Relaxed crystal structures

Li2AgSb (Fm-3m), relaxed in r2SCAN+rVV10:
{"group": "Fm-3m", "cell": {"a": 6.513}, "sites": [["Ag", "4a", 0, 0, 0], ["Li", "8c", 0.25, 0.25, 0.25], ["Sb", "4b", 0.5, 0.5, 0.5]]}

Na2InSb (Fm-3m), relaxed in r2SCAN+rVV10:
{"group": "Fm-3m", "cell": {"a": 7.456}, "sites": [["In", "4a", 0, 0, 0], ["Na", "8c", 0.25, 0.25, 0.25], ["Sb", "4b", 0.5, 0.5, 0.5]]}

Sr2AgSb (Fm-3m), relaxed in r2SCAN:
{"group": "Fm-3m", "cell": {"a": 7.94}, "sites": [["Ag", "4a", 0, 0, 0], ["Sr", "8c", 0.25, 0.25, 0.25], ["Sb", "4b", 0.5, 0.5, 0.5]]}

Ra2AgSb (Fm-3m), relaxed in r2SCAN+rVV10:
{"group": "Fm-3m", "cell": {"a": 8.475}, "sites": [["Ag", "4a", 0, 0, 0], ["Ra", "8c", 0.25, 0.25, 0.25], ["Sb", "4b", 0.5, 0.5, 0.5]]}

Ca2AuSb (Fm-3m), relaxed in r2SCAN+rVV10:
{"group": "Fm-3m", "cell": {"a": 7.446}, "sites": [["Au", "4a", 0, 0, 0], ["Ca", "8c", 0.25, 0.25, 0.25], ["Sb", "4b", 0.5, 0.5, 0.5]]}

Ca2AuSb (I41/amd), relaxed in r2SCAN+rVV10:
{"group": "I4_1/amd", "origin": 1, "cell": {"a": 6.193, "c": 12.536}, "sites": [["Sb", "4a", 0, 0, 0], ["Au", "4b", 0, 0, 0.5], ["Ca", "8e", 0, 0, 0.2466]]}

Ca2AuSb (Pnma), relaxed in r2SCAN+rVV10:
{"group": "Pnma", "cell": {"a": 8.237, "b": 4.645, "c": 11.616}, "sites": [["Au", "4c", 0.0829, 0.25, 0.5268], ["Ca", "4c", 0.7033, 0.25, 0.5427], ["Ca", "4c", 0.9401, 0.25, 0.2907], ["Sb", "4c", 0.3542, 0.25, 0.6712]]}

Ca2AuSb (Cmcm), relaxed in r2SCAN+rVV10:
{"group": "Cmcm", "cell": {"a": 3.868, "b": 25.328, "c": 4.828}, "sites": [["Au", "4c", 0, 0.0315, 0.25], ["Ca", "4c", 0, 0.1919, 0.25], ["Ca", "4c", 0, 0.4386, 0.25], ["Sb", "4c", 0, 0.3188, 0.25]]}
